Relaxed structures: Fd-3m Lu2Ti2O7(100) on Ia-3 In2O3(100)

2 cells of Lu2Ti2O7(100) on 1 of In2O3(100), with [001] along [001]; the film is strained by +2.1% and +2.1% in the plane and −1.1% along its normal. The learned potential PET-MAD placed the film on the substrate, for up to three pairs of terminations. DFT then relaxed up to 6 Å on each side of the interface, with the rest of the substrate held and the rest of the film rigid, and the same atoms of each slab alone.

The strained slab of Fd-3m Lu2Ti2O7(100) alone (32 Lu, 112 O and 32 Ti atoms), relaxed in r2SCAN+rVV10:
176
Lattice="10.1503 0 0 0 10.1503 0 0 0 35.84" pbc="T T F"
O 2.106 4.064 7.165
O 7.181 9.139 7.165
O 10.001 1.79 7.542
O 4.927 6.864 7.542
Lu 8.404 0.535 8.195
Ti 0.994 3.064 8.164
Lu 3.329 5.61 8.195
Ti 6.069 8.138 8.164
O 9.496 3.804 9.119
O 4.422 8.88 9.12
O 2.045 1.974 9.332
O 7.12 7.05 9.332
O 1.766 4.523 9.545
O 4.614 4.64 9.523
O 6.841 9.598 9.544
O 9.689 9.715 9.523
O 7.623 1.865 9.904
O 2.548 6.94 9.904
Lu 3.361 3.259 10.507
Lu 8.436 8.335 10.507
Lu 1.018 0.614 10.648
Ti 8.817 3.271 10.608
Lu 6.093 5.689 10.648
Ti 3.742 8.346 10.609
Ti 6.402 0.652 10.793
Ti 1.327 5.728 10.793
O 7.395 4.146 11.531
O 2.32 9.221 11.531
O 5.292 2.088 11.635
O 10.048 4.575 11.649
O 0.217 7.163 11.635
O 4.973 9.65 11.648
O 9.74 1.976 11.68
O 4.665 7.051 11.68
O 2.39 1.947 11.936
O 2.508 4.888 11.905
O 7.465 7.022 11.936
O 7.584 9.963 11.906
O 5.053 4.627 12.47
O 10.128 9.703 12.469
Lu 3.86 0.902 13.029
Lu 1.119 3.224 13.039
Ti 6.263 3.375 12.994
Lu 8.935 5.977 13.029
Lu 6.194 8.299 13.039
Ti 1.188 8.45 12.993
Ti 8.826 0.786 13.144
Ti 3.751 5.862 13.144
O 7.583 2.055 13.875
O 2.508 7.13 13.875
O 10.135 1.601 14.263
O 5.033 2.505 14.259
O 2.964 4.61 14.286
O 7.139 4.581 14.281
O 10.125 4.593 14.274
O 5.06 6.676 14.263
O 10.109 7.58 14.259
O 2.064 9.656 14.281
O 5.05 9.668 14.274
O 8.039 9.685 14.286
O 2.512 2.056 14.672
O 7.587 7.131 14.672
Ti 1.242 0.787 15.498
Lu 6.315 0.79 15.503
Ti 3.779 3.327 15.501
Lu 8.851 3.325 15.501
Lu 1.24 5.865 15.503
Ti 6.317 5.863 15.498
Lu 3.776 8.4 15.501
Ti 8.854 8.402 15.501
O 5.05 4.593 16.328
O 10.125 9.668 16.328
O 4.599 2.044 16.719
O 0.429 2.07 16.716
O 7.587 2.055 16.73
O 2.525 4.138 16.739
O 7.57 5.042 16.744
O 2.512 7.13 16.73
O 5.504 7.145 16.716
O 9.674 7.119 16.719
O 7.6 9.213 16.739
O 2.495 10.117 16.744
O 10.122 4.593 17.13
O 5.046 9.668 17.13
Ti 3.775 0.789 17.956
Lu 8.862 0.788 17.954
Ti 1.24 3.325 17.958
Lu 6.316 3.324 17.961
Lu 3.787 5.863 17.954
Ti 8.85 5.864 17.956
Lu 1.241 8.399 17.961
Ti 6.315 8.4 17.958
O 2.508 2.055 18.788
O 7.583 7.13 18.788
O 5.06 1.601 19.176
O 10.109 2.505 19.172
O 2.064 4.581 19.195
O 5.05 4.593 19.188
O 8.039 4.61 19.199
O 10.135 6.676 19.176
O 5.033 7.58 19.172
O 2.964 9.685 19.199
O 7.139 9.656 19.195
O 10.125 9.668 19.188
O 7.587 2.056 19.585
O 2.512 7.131 19.585
Lu 1.24 0.79 20.416
Ti 6.317 0.787 20.411
Lu 3.776 3.325 20.414
Ti 8.854 3.327 20.414
Ti 1.242 5.863 20.411
Lu 6.315 5.865 20.416
Ti 3.779 8.402 20.414
Lu 8.851 8.4 20.414
O 10.125 4.593 21.241
O 5.05 9.668 21.241
O 9.674 2.044 21.632
O 2.512 2.055 21.643
O 5.504 2.07 21.63
O 0.429 7.145 21.63
O 4.599 7.119 21.632
O 7.587 7.13 21.643
O 7.6 4.138 21.652
O 2.495 5.042 21.657
O 2.525 9.213 21.652
O 7.57 10.117 21.657
O 5.046 4.593 22.043
O 10.122 9.668 22.043
Ti 6.285 3.36 22.735
Ti 1.21 8.435 22.735
Lu 3.803 0.767 22.81
Lu 8.878 5.842 22.81
Ti 8.781 0.86 22.984
Lu 1.253 3.319 22.959
Ti 3.706 5.935 22.984
Lu 6.328 8.394 22.959
O 7.565 2.078 23.532
O 2.49 7.153 23.532
O 5.082 2.45 24.047
O 10.09 4.627 24.019
O 0.007 7.525 24.047
O 5.015 9.702 24.019
O 7.19 4.563 24.052
O 2.115 9.638 24.052
O 10.046 1.712 24.335
O 2.857 4.675 24.343
O 4.971 6.787 24.335
O 7.932 9.75 24.343
O 2.47 2.102 24.45
O 7.545 7.177 24.45
Ti 1.348 0.621 25.244
Ti 3.952 3.22 25.242
Ti 6.424 5.696 25.244
Ti 9.027 8.295 25.242
Lu 6.227 0.842 25.349
Lu 8.793 3.416 25.35
Lu 1.152 5.918 25.349
Lu 3.718 8.492 25.35
O 5.109 4.535 26.085
O 0.034 9.61 26.085
O 7.418 2.223 26.439
O 2.343 7.298 26.439
O 2.561 0.214 26.474
O 4.362 2.016 26.478
O 7.636 5.29 26.474
O 9.438 7.091 26.478
O 0.109 4.458 26.682
O 5.184 9.533 26.682
Lu 6.334 3.294 27.81
Lu 1.259 8.369 27.81
Ti 4.135 0.428 27.853
Ti 9.21 5.503 27.853
O 5.255 1.589 28.715
O 8.041 4.382 28.704
O 0.179 6.664 28.715
O 2.966 9.457 28.704

The interface (64 In, 32 Lu, 208 O and 32 Ti atoms), relaxed in r2SCAN+rVV10:
336
Lattice="10.1503 0 0 0 10.1503 0 0 0 57.6" pbc="T T F"
O 9.063 6.175 6.746
In 9.81 7.582 7.954
In 8.007 5.124 8.163
In 4.911 7.549 8.272
O 1.586 8.314 8.397
In 2.464 0.05 8.486
O 6.762 7.004 8.506
O 3.758 1.6 8.851
O 6.848 0.972 9.045
O 9.254 3.575 8.961
O 8.887 9.05 9.042
O 3.711 6.112 9.052
O 6.502 4.15 9.234
O 4.014 9.008 9.352
O 1.096 1.173 9.495
O 9.12 6.37 9.625
In 7.719 2.528 10.072
In 5.231 0.528 10.186
In 2.558 7.486 10.299
In 7.685 7.775 10.349
In 2.567 2.405 10.417
In 5.186 5.231 10.385
In 10.044 4.728 10.497
In 10.078 9.917 10.47
O 3.969 3.799 11.288
O 1.167 6.225 11.307
O 6.163 8.992 11.267
O 9.011 1.278 11.36
O 6.661 6.248 11.605
O 1.588 8.976 11.552
O 3.58 1.018 11.667
O 6.303 1.668 11.728
O 1.238 3.496 11.66
O 8.538 3.937 11.73
O 3.912 6.586 11.753
O 8.939 8.676 11.885
In 7.537 0.091 12.53
In 2.576 5.068 12.539
In 5.429 7.638 12.836
In 4.767 2.494 12.887
In 9.784 2.545 12.885
In 0.34 7.61 12.868
In 7.593 5.089 13.203
In 2.547 10.12 13.193
O 1.201 1.568 13.966
O 6.276 3.507 13.966
O 8.949 6.643 13.966
O 3.874 8.582 13.966
O 8.582 1.111 14.056
O 3.507 3.964 14.056
O 1.568 6.186 14.056
O 6.643 9.04 14.056
O 3.964 1.201 14.423
O 9.04 3.874 14.423
O 6.186 6.276 14.423
O 1.111 8.949 14.423
In 0 0.34 15.393
In 2.538 2.538 15.393
In 7.613 2.538 15.393
In 5.075 4.735 15.393
In 0 5.415 15.393
In 2.538 7.613 15.393
In 7.613 7.613 15.393
In 5.075 9.81 15.393
O 6.186 1.201 16.362
O 1.111 3.874 16.362
O 3.964 6.276 16.362
O 9.04 8.949 16.362
O 1.568 1.111 16.729
O 6.643 3.964 16.729
O 8.582 6.186 16.729
O 3.507 9.04 16.729
O 8.949 1.568 16.82
O 3.874 3.507 16.82
O 1.201 6.643 16.82
O 6.276 8.582 16.82
In 7.613 0 17.59
In 2.538 5.075 17.59
In 0.34 2.538 17.93
In 5.415 2.538 17.93
In 4.735 7.613 17.93
In 9.81 7.613 17.93
In 2.538 0 18.271
In 7.613 5.075 18.271
O 3.874 1.568 19.041
O 8.949 3.507 19.041
O 6.276 6.643 19.041
O 1.201 8.582 19.041
O 6.643 1.111 19.131
O 1.568 3.964 19.131
O 3.507 6.186 19.131
O 8.582 9.04 19.131
O 1.111 1.201 19.498
O 6.186 3.874 19.498
O 9.04 6.276 19.498
O 3.964 8.949 19.498
In 5.075 0.34 20.468
In 2.538 2.538 20.468
In 7.613 2.538 20.468
In 0 4.735 20.468
In 5.075 5.415 20.468
In 2.538 7.613 20.468
In 7.613 7.613 20.468
In 0 9.81 20.468
O 9.04 1.201 21.438
O 3.964 3.874 21.438
O 1.111 6.276 21.438
O 6.186 8.949 21.438
O 3.507 1.111 21.805
O 8.582 3.964 21.805
O 6.643 6.186 21.805
O 1.568 9.04 21.805
O 6.276 1.568 21.895
O 1.201 3.507 21.895
O 3.874 6.643 21.895
O 8.949 8.582 21.895
In 7.593 0.016 22.66
In 2.569 5.059 22.677
In 4.69 2.504 23.012
In 9.83 2.541 22.991
In 0.358 7.59 22.98
In 5.4 7.639 23.011
In 7.635 5.16 23.334
In 2.605 10.072 23.342
O 1.212 1.488 24.024
O 6.226 3.626 23.968
O 1.578 6.177 24.128
O 3.851 8.51 24.113
O 8.584 1.195 24.244
O 6.589 9.11 24.174
O 3.477 3.88 24.263
O 8.939 6.713 24.295
O 1.105 8.866 24.495
O 3.996 1.148 24.589
O 8.998 3.92 24.596
O 6.257 6.349 24.588
In 7.442 2.619 25.35
In 0.021 0.192 25.384
In 0.11 5.418 25.428
In 5.062 4.84 25.469
In 7.587 7.838 25.542
In 2.514 2.356 25.559
In 2.479 7.678 25.736
In 4.944 9.637 25.72
O 6.294 1.155 26.325
O 1.057 3.785 26.419
O 3.812 6.125 26.403
O 8.89 9.237 26.528
O 1.25 1.068 26.807
O 6.48 3.897 26.794
O 3.292 9.203 26.837
O 1.012 6.563 26.881
O 6.32 8.527 27.043
O 3.597 3.222 27.231
In 2.441 5.064 27.497
In 7.45 0.007 27.748
In 0.173 2.412 27.807
In 5.372 2.424 27.776
O 8.453 1.784 28.48
O 5.77 0.795 28.974
O 0.214 3.753 29.302
O 2.462 5.762 29.414
Lu 8.568 2.959 30.478
Ti 1.094 4.98 30.456
Lu 2.941 7.666 30.494
Ti 5.624 0.324 30.772
O 3.971 9.584 30.805
O 7.011 1.592 31.232
O 9.418 5.027 31.202
O 4.816 3.71 31.352
O 1.338 6.605 31.43
O 6.622 9.136 31.394
O 1.959 3.864 31.528
O 9.332 8.615 31.568
O 9.669 1.724 31.671
O 4.327 6.757 31.674
O 1.959 9.015 32.011
O 7.393 3.931 32.104
O 4.786 1.181 32.378
Ti 5.884 2.85 32.433
Lu 8.322 0.161 32.459
Ti 0.462 7.927 32.516
Lu 3.619 4.954 32.596
Ti 3.343 10.094 32.612
Ti 8.592 5.179 32.809
Lu 5.809 7.692 32.865
Lu 0.88 2.607 32.988
O 2.275 1.073 33.737
O 7.067 6.061 33.668
O 9.64 6.591 33.662
O 4.294 9.054 33.791
O 5.044 3.771 33.934
O 9.504 3.988 33.869
O 7.188 1.76 33.959
O 2.067 7.001 33.983
O 7.224 9.019 33.989
O 10.135 9.156 33.959
O 2.217 4.027 34.061
O 4.676 6.46 34.454
O 9.862 1.516 34.551
Ti 8.437 2.646 35.104
Ti 6.003 5.274 35.15
Lu 0.936 5.381 35.077
Ti 3.301 7.705 35.08
Ti 0.908 0.151 35.163
Lu 8.635 7.94 35.15
Lu 6.135 0.109 35.307
Lu 3.396 2.894 35.36
O 7.254 3.996 35.983
O 2.179 9.071 35.983
O 1.735 1.446 36.39
O 4.721 1.458 36.383
O 7.71 1.475 36.394
O 9.806 3.542 36.371
O 4.705 4.445 36.367
O 6.81 6.522 36.39
O 9.796 6.533 36.383
O 2.635 6.55 36.394
O 4.731 8.617 36.371
O 9.78 9.52 36.367
O 2.183 3.997 36.78
O 7.259 9.072 36.78
Lu 3.447 0.19 37.609
Ti 8.525 0.192 37.609
Ti 0.913 2.728 37.606
Lu 5.986 2.73 37.611
Ti 3.45 5.267 37.609
Lu 8.522 5.265 37.609
Lu 0.911 7.805 37.611
Ti 5.989 7.803 37.606
O 9.796 1.458 38.436
O 4.721 6.533 38.436
O 7.271 1.003 38.847
O 0.1 4.01 38.825
O 4.27 3.984 38.827
O 7.258 3.996 38.838
O 2.196 6.078 38.847
O 2.183 9.071 38.838
O 5.176 9.086 38.825
O 9.345 9.059 38.827
O 2.166 1.907 38.852
O 7.241 6.982 38.852
O 4.718 1.458 39.238
O 9.793 6.533 39.238
Lu 0.912 0.19 40.069
Ti 5.987 0.191 40.066
Ti 3.446 2.729 40.064
Lu 8.533 2.728 40.062
Ti 0.911 5.266 40.066
Lu 5.987 5.265 40.069
Lu 3.458 7.804 40.062
Ti 8.521 7.804 40.064
O 2.179 3.996 40.896
O 7.254 9.071 40.896
O 6.81 1.446 41.303
O 2.635 1.475 41.307
O 9.796 1.458 41.296
O 4.731 3.542 41.284
O 9.78 4.445 41.281
O 1.735 6.522 41.303
O 4.721 6.533 41.296
O 7.71 6.55 41.307
O 9.806 8.617 41.284
O 4.705 9.52 41.281
O 7.259 3.997 41.693
O 2.183 9.072 41.693
Ti 3.45 0.192 42.522
Lu 8.522 0.19 42.522
Lu 0.911 2.73 42.524
Ti 5.989 2.728 42.519
Lu 3.447 5.265 42.522
Ti 8.525 5.267 42.522
Ti 0.913 7.803 42.519
Lu 5.986 7.805 42.524
O 4.721 1.458 43.349
O 9.796 6.533 43.349
O 5.176 4.01 43.738
O 9.345 3.984 43.74
O 0.1 9.086 43.738
O 4.27 9.059 43.74
O 2.196 1.003 43.761
O 7.241 1.907 43.765
O 2.183 3.996 43.751
O 7.271 6.078 43.761
O 2.166 6.982 43.765
O 7.258 9.071 43.751
O 9.793 1.458 44.151
O 4.718 6.533 44.151
Lu 5.893 0.206 44.902
Lu 0.817 5.281 44.902
Ti 0.963 0.314 44.975
Lu 3.408 2.69 45.033
Ti 8.5 2.773 44.988
Ti 6.038 5.389 44.975
Ti 3.425 7.848 44.988
Lu 8.483 7.765 45.033
O 7.24 3.979 45.594
O 2.164 9.055 45.594
O 1.641 1.66 46.017
O 6.717 6.735 46.017
O 4.824 1.534 46.243
O 9.809 3.764 46.228
O 9.899 6.609 46.243
O 4.734 8.84 46.228
O 4.88 4.446 46.441
O 9.955 9.521 46.441
O 7.824 1.654 46.548
O 2.337 4.174 46.502
O 2.749 6.729 46.548
O 7.412 9.249 46.502
Lu 6.234 2.925 47.356
Ti 0.999 3.055 47.369
Lu 1.159 8 47.356
Ti 6.074 8.13 47.369
Ti 8.766 0.26 47.472
Ti 3.691 5.335 47.472
Lu 4.006 0.205 47.825
Lu 9.081 5.28 47.825
O 9.978 1.586 48.073
O 4.903 6.661 48.073
O 2.473 2.004 48.336
O 7.548 7.079 48.336
O 0.567 4.191 48.649
O 7.262 4.33 48.627
O 5.642 9.266 48.649
O 2.187 9.405 48.627
O 4.997 1.921 49.006
O 10.072 6.996 49.006
O 3.941 4.558 49.215
O 9.017 9.633 49.215
Lu 1.128 0.762 49.539
Lu 6.203 5.837 49.539
Ti 3.517 2.726 49.646
Ti 8.592 7.802 49.646
O 2.51 1.856 50.837
O 7.585 6.931 50.837
